Relaxed surfaces of Tl2SSe (P4/mbm)

Miller indices refer to the conventional cell with roughly a = 7.8 Å, c = 6.8 Å. A slab's termination, or an adsorbate's site, needn't be the most stable one. Unless it was free, the lattice is the bulk crystal's, which may come from another functional.

A (110) slab (8 S, 8 Se and 16 Tl atoms), relaxed in r2SCAN+rVV10 with the first 8 atoms held:
32
Lattice="6.9456 0 0 0 11.1639 0 0 0 25.5639" pbc="T T F"
S 0 8.373 11.917
Se 3.473 2.791 12.022
Tl 1.68 0 12.782
Tl 5.266 0 12.782
Tl 1.68 5.582 12.782
Tl 5.266 5.582 12.782
Se 3.473 8.373 13.542
S 0 2.791 13.647
Tl 5.454 5.606 7.557
Tl 5.454 11.14 7.557
Se 3.643 2.791 7.96
S 6.734 8.373 8.105
Tl 1.804 2.791 9.846
Se 3.412 6.348 9.918
Tl 1.623 8.373 9.853
Se 3.412 10.398 9.918
S 0.046 0.878 9.986
S 0.046 4.704 9.986
Tl 5.281 2.791 10.088
Tl 5.13 8.373 10.155
Tl 1.816 2.791 15.409
Tl 1.664 8.373 15.475
Se 3.534 0.766 15.646
Se 3.534 4.816 15.646
S 6.899 6.46 15.578
S 6.899 10.286 15.578
Tl 5.323 2.791 15.711
Tl 5.142 8.373 15.718
S 0.211 2.791 17.459
Se 3.303 8.373 17.604
Tl 1.492 0.024 18.007
Tl 1.492 5.558 18.007

A (110) slab (8 S, 8 Se and 16 Tl atoms), relaxed in r2SCAN+rVV10 with the first 8 atoms held:
32
Lattice="6.9456 0 0 0 11.1639 0 0 0 24.8037" pbc="T T F"
S 0 8.373 11.917
Se 3.473 2.791 12.022
Tl 1.68 0 12.782
Tl 5.266 0 12.782
Tl 1.68 5.582 12.782
Tl 5.266 5.582 12.782
Se 3.473 8.373 13.542
S 0 2.791 13.647
Tl 1.696 5.604 7.384
Tl 5.25 5.604 7.384
Tl 1.696 11.142 7.384
Tl 5.25 11.142 7.384
Se 3.473 2.791 7.81
S 0 8.373 8.004
S 0 0.854 9.656
S 0 4.728 9.656
Se 3.473 6.318 9.747
Se 3.473 10.428 9.747
Tl 1.749 2.791 10.007
Tl 5.197 2.791 10.007
Tl 1.7 8.373 10.057
Tl 5.246 8.373 10.057
Se 3.473 0.782 15.347
Se 3.473 4.8 15.347
S 0 6.466 15.287
S 0 10.28 15.287
Tl 1.702 8.373 15.635
Tl 5.244 8.373 15.635
Tl 1.704 2.791 15.667
Tl 5.241 2.791 15.667
S 0 2.791 17.461
Se 3.473 8.373 17.536

A (100) slab (8 S, 8 Se and 16 Tl atoms), relaxed in r2SCAN+rVV10:
32
Lattice="6.9456 0 0 0 7.8941 0 0 0 29.1131" pbc="T T F"
Se 3.473 2.468 7.203
S 0 5.379 7.382
Tl 1.714 3.918 8.542
Tl 5.232 3.918 8.542
Tl 1.692 7.867 8.794
Tl 5.253 7.867 8.794
S 0 2.543 9.963
Se 3.473 5.382 10.034
Se 3.473 1.411 11.17
S 0 6.594 11.236
Tl 1.677 3.964 12.486
Tl 5.269 3.964 12.486
Tl 1.713 0.016 12.664
Tl 5.233 0.016 12.664
S 0 1.398 13.989
Se 3.473 6.448 14.056
Se 3.473 2.501 15.057
S 0 5.345 15.124
Tl 1.713 3.963 16.449
Tl 5.233 3.963 16.449
Tl 1.677 0.017 16.627
Tl 5.269 0.017 16.627
S 0 2.647 17.877
Se 3.473 5.358 17.943
Se 3.473 1.435 19.079
S 0 6.49 19.15
Tl 1.692 3.92 20.32
Tl 5.253 3.92 20.32
Tl 1.714 7.865 20.571
Tl 5.232 7.865 20.571
S 0 1.432 21.731
Se 3.473 6.415 21.91

A (210) slab (12 S, 12 Se and 24 Tl atoms), relaxed in r2SCAN+rVV10 with the first 18 atoms held:
48
Lattice="6.9456 0 0 0 17.6517 0 0 0 26.9799" pbc="T T F"
S 0 7.123 11.402
Se 3.473 8.664 11.916
Se 3.473 16.529 12.396
Tl 1.68 1.765 12.558
Tl 5.266 1.765 12.558
Tl 1.712 10.591 12.558
Tl 5.234 10.591 12.558
Se 3.473 4.653 12.719
Se 3.473 12.518 13.2
S 0 14.059 13.714
S 0 4.14 14.261
Tl 1.68 7.061 14.323
Tl 5.266 7.061 14.323
Tl 1.712 15.887 14.323
Tl 5.234 15.887 14.323
S 0 9.982 14.385
S 0 0.062 14.932
Se 3.473 1.604 15.446
S 0 0.65 7.296
Tl 1.7 3.331 7.642
Tl 5.246 3.331 7.642
Se 3.473 15.582 8.304
Se 3.473 5.816 8.82
Tl 1.713 17.426 8.974
Tl 5.232 17.426 8.974
Se 3.473 1.772 9.64
S 0 3.519 10.121
Tl 1.738 5.409 10.801
Tl 5.208 5.409 10.801
S 0 11.354 10.83
S 0 16.879 10.835
Tl 1.705 14.104 10.943
Tl 5.24 14.104 10.943
Tl 1.679 12.352 15.947
Tl 5.267 12.352 15.947
Se 3.473 9.574 15.977
Tl 1.692 3.424 16.066
Tl 5.254 3.424 16.066
Se 3.473 15.171 16.194
Se 3.473 5.432 16.731
S 0 7.116 17.376
S 0 3.162 17.962
Tl 1.719 9.029 17.954
Tl 5.227 9.029 17.954
S 0 10.81 18.441
Tl 1.706 5.48 19.252
Tl 5.24 5.48 19.252
Se 3.473 8.247 19.797

A (310) slab (20 S, 20 Se and 40 Tl atoms), relaxed in r2SCAN+rVV10 with the first 48 atoms held:
80
Lattice="6.9456 0 0 0 24.9633 0 0 0 30.421" pbc="T T F"
Se 3.473 22.127 12.099
S 0 9.599 12.193
S 0 5.467 12.281
Se 3.473 18.042 12.328
Tl 1.68 0 12.667
Tl 5.266 0 12.667
Tl 1.68 12.482 12.667
Tl 5.266 12.482 12.667
Se 3.473 6.921 13.007
S 0 15.365 13.142
S 0 19.496 13.054
Se 3.473 2.836 13.236
Tl 1.712 8.737 13.916
Tl 5.234 8.737 13.916
Tl 1.712 21.219 13.916
Tl 5.234 21.219 13.916
Se 3.473 14.638 14.596
S 0 2.11 14.689
Se 3.473 10.554 14.824
S 0 22.942 14.777
Tl 1.68 4.993 15.164
Tl 5.266 4.993 15.164
Tl 1.68 17.474 15.164
Tl 5.266 17.474 15.164
Se 3.473 24.395 15.504
S 0 7.876 15.639
S 0 12.007 15.55
Se 3.473 20.311 15.732
Tl 1.712 1.248 16.412
Tl 5.234 1.248 16.412
Tl 1.712 13.73 16.412
Tl 5.234 13.73 16.412
Se 3.473 7.149 17.092
S 0 19.584 17.185
Se 3.473 3.065 17.32
S 0 15.453 17.273
Tl 1.68 9.985 17.66
Tl 5.266 9.985 17.66
Tl 1.68 22.467 17.66
Tl 5.266 22.467 17.66
S 0 4.518 18.047
Se 3.473 16.906 18
S 0 0.387 18.135
Se 3.473 12.822 18.228
Tl 1.712 6.241 18.908
Tl 5.234 6.241 18.908
Tl 1.712 18.722 18.908
Tl 5.234 18.722 18.908
S 0 24.566 7.32
Tl 1.698 2.224 8.045
Tl 5.247 2.224 8.045
Se 3.473 21.743 7.954
Tl 1.709 23.474 8.865
Tl 5.237 23.474 8.865
Se 3.473 4.519 9.535
Se 3.473 0.395 9.803
S 0 17.17 9.771
Tl 1.695 19.864 10.332
Tl 5.25 19.864 10.332
S 0 2.068 10.525
Se 3.473 14.418 10.467
S 0 22.706 10.652
Tl 1.737 3.866 11.447
Tl 5.208 3.866 11.447
Tl 1.715 16.177 11.378
Tl 5.231 16.177 11.378
Se 3.473 24.733 19.617
S 0 7.951 19.683
Se 3.473 20.612 19.843
Tl 1.688 2.588 20.01
Tl 5.257 2.588 20.01
Se 3.473 5.305 20.686
S 0 18.195 20.743
S 0 22.135 20.687
Tl 1.719 23.957 21.513
Tl 5.226 23.957 21.513
S 0 0.687 22.241
Tl 1.7 20.272 22.356
Tl 5.246 20.272 22.356
Se 3.473 22.95 23.243
